Relaxed surfaces of Ti7TaC8 (Fm-3m)

Miller indices refer to the conventional cell with roughly a = 8.7 Å. A slab's termination, or an adsorbate's site, needn't be the most stable one. Unless it was free, the lattice is the bulk crystal's, which may come from another functional.

A (100) slab (16 C, 2 Ta and 14 Ti atoms), relaxed in r2SCAN with the first 16 atoms held:
32
Lattice="6.147 0 0 0 6.147 0 0 0 21.4294" pbc="T T F"
C 0 0 6.174
C 3.074 0 6.186
C 0 3.074 6.186
C 3.074 3.074 6.175
Ti 1.543 1.543 6.29
Ti 4.604 1.543 6.29
Ti 1.543 4.604 6.29
Ti 4.604 4.604 6.29
Ta 0 0 8.383
Ti 3.074 0 8.383
C 1.543 1.543 8.383
C 4.604 1.543 8.383
Ti 0 3.074 8.383
Ti 3.074 3.074 8.383
C 1.543 4.604 8.383
C 4.604 4.604 8.383
Ti 1.533 1.533 10.527
Ti 4.614 1.533 10.527
Ti 1.533 4.614 10.527
Ti 4.614 4.614 10.527
C 0 0 10.568
C 3.074 0 10.557
C 0 3.074 10.557
C 3.074 3.074 10.564
Ti 0 0 12.638
Ti 3.074 0 12.634
Ti 0 3.074 12.634
Ta 3.074 3.074 12.626
C 1.533 1.533 12.76
C 4.614 1.533 12.76
C 1.533 4.614 12.76
C 4.614 4.614 12.76

A (100) slab with C added as an adsorbate (17 C, 2 Ta and 14 Ti atoms), relaxed in r2SCAN with the first 16 atoms held:
33
Lattice="6.147 0 0 0 6.147 0 0 0 21.4294" pbc="T T F"
C 1.533 1.533 6.161
C 4.614 1.533 6.161
C 1.533 4.614 6.161
C 4.614 4.614 6.161
Ti 0 0 6.286
Ti 3.074 0 6.288
Ti 0 3.074 6.288
Ta 3.074 3.074 6.3
C 0 0 8.364
C 3.074 0 8.373
Ti 1.537 1.537 8.373
Ti 4.61 1.537 8.373
C 0 3.074 8.373
C 3.074 3.074 8.383
Ti 1.537 4.61 8.373
Ti 4.61 4.61 8.373
Ti 3.074 0.006 10.474
C 1.553 1.545 10.536
C 4.594 1.545 10.536
Ti 0 3.093 10.481
Ti 3.074 3.074 10.479
Ta 0 6.122 10.491
C 1.564 4.603 10.594
C 4.583 4.603 10.594
Ti 1.339 1.554 12.58
Ti 4.808 1.554 12.58
C 0 3.138 12.741
Ti 1.482 4.611 12.694
Ti 4.665 4.611 12.694
C 0 6.102 12.752
C 3.074 0.202 13.141
C 3.074 2.889 13.15
C 3.074 1.544 13.538

A (100) slab with C added as an adsorbate (17 C, 2 Ta and 14 Ti atoms), relaxed in r2SCAN with the first 16 atoms held:
33
Lattice="6.147 0 0 0 6.147 0 0 0 21.4294" pbc="T T F"
C 1.533 1.533 6.161
C 4.614 1.533 6.161
C 1.533 4.614 6.161
C 4.614 4.614 6.161
Ti 0 0 6.286
Ti 3.074 0 6.288
Ti 0 3.074 6.288
Ta 3.074 3.074 6.3
C 0 0 8.364
C 3.074 0 8.373
Ti 1.537 1.537 8.373
Ti 4.61 1.537 8.373
C 0 3.074 8.373
C 3.074 3.074 8.383
Ti 1.537 4.61 8.373
Ti 4.61 4.61 8.373
Ta 0 0 10.537
Ti 3.074 0 10.506
Ti 0 3.074 10.488
Ti 3.074 3.074 10.531
C 1.549 1.541 10.556
C 4.598 1.541 10.556
C 1.549 4.606 10.556
C 4.598 4.606 10.556
C 0 3.074 12.59
C 0 0 12.742
C 3.074 0 12.734
Ti 1.586 1.503 12.65
Ti 4.561 1.503 12.65
C 3.074 3.074 12.736
Ti 1.586 4.644 12.65
Ti 4.561 4.644 12.65
C 0 3.074 13.883

A (100) slab (16 C, 2 Ta and 14 Ti atoms), relaxed in r2SCAN with the first 16 atoms held:
32
Lattice="6.147 0 0 0 6.147 0 0 0 21.4294" pbc="T T F"
C 1.533 1.533 6.161
C 4.614 1.533 6.161
C 1.533 4.614 6.161
C 4.614 4.614 6.161
Ti 0 0 6.286
Ti 3.074 0 6.288
Ti 0 3.074 6.288
Ta 3.074 3.074 6.3
C 0 0 8.364
C 3.074 0 8.373
Ti 1.537 1.537 8.373
Ti 4.61 1.537 8.373
C 0 3.074 8.373
C 3.074 3.074 8.383
Ti 1.537 4.61 8.373
Ti 4.61 4.61 8.373
Ta 0 0 10.527
Ti 3.074 0 10.525
C 1.545 1.545 10.542
C 4.602 1.545 10.542
Ti 0 3.074 10.525
Ti 3.074 3.074 10.521
C 1.545 4.602 10.542
C 4.602 4.602 10.542
Ti 1.544 1.544 12.63
Ti 4.603 1.544 12.63
Ti 1.544 4.603 12.63
Ti 4.603 4.603 12.63
C 0 0 12.745
C 3.074 0 12.732
C 0 3.074 12.732
C 3.074 3.074 12.744
